Relaxed surfaces of CuAlSSe (Pmc21)

Miller indices refer to the conventional cell with roughly a = 3.8 Å, b = 6.6 Å, c = 6.3 Å. A slab's termination, or an adsorbate's site, needn't be the most stable one. Unless it was free, the lattice is the bulk crystal's, which may come from another functional.

A (010) slab (4 Al, 4 Cu, 4 S and 4 Se atoms), relaxed in r2SCAN+rVV10:
16
Lattice="3.7396 0 0 0 6.3437 0 0 0 25.3475" pbc="T T F"
S 0 4.019 7.002
Cu 0 6.085 7.691
Al 1.87 3.466 8.166
Se 1.87 1.035 8.263
Al 1.87 0.221 10.51
Se 1.87 4.172 10.451
S 0 0.927 11.62
Cu 0 3.187 11.627
Cu 0 0.015 13.72
S 0 4.099 13.728
Al 1.87 3.393 14.838
Se 1.87 1 14.897
Se 1.87 4.207 17.084
Al 1.87 0.294 17.182
Cu 0 2.913 17.657
S 0 0.847 18.345

A (010) slab (6 Al, 6 Cu, 6 S and 6 Se atoms), relaxed in r2SCAN+rVV10 with the first 8 atoms held:
24
Lattice="3.7396 0 0 0 6.3437 0 0 0 31.9789" pbc="T T F"
S 0 4.068 13.744
Cu 0 6.325 13.701
Se 1.87 0.973 14.877
Al 1.87 3.365 14.857
Al 1.87 0.193 17.122
Se 1.87 4.145 17.102
S 0 0.896 18.235
Cu 0 3.153 18.277
S 0 4.012 7.003
Cu 0 6.079 7.689
Al 1.87 3.46 8.167
Se 1.87 1.029 8.261
Al 1.87 0.209 10.505
Se 1.87 4.16 10.455
S 0 0.916 11.615
Cu 0 3.176 11.632
Cu 0 0.004 20.347
S 0 4.088 20.364
Se 1.87 0.988 21.524
Al 1.87 3.381 21.473
Se 1.87 4.201 23.718
Al 1.87 0.288 23.812
Cu 0 2.907 24.29
S 0 0.84 24.976
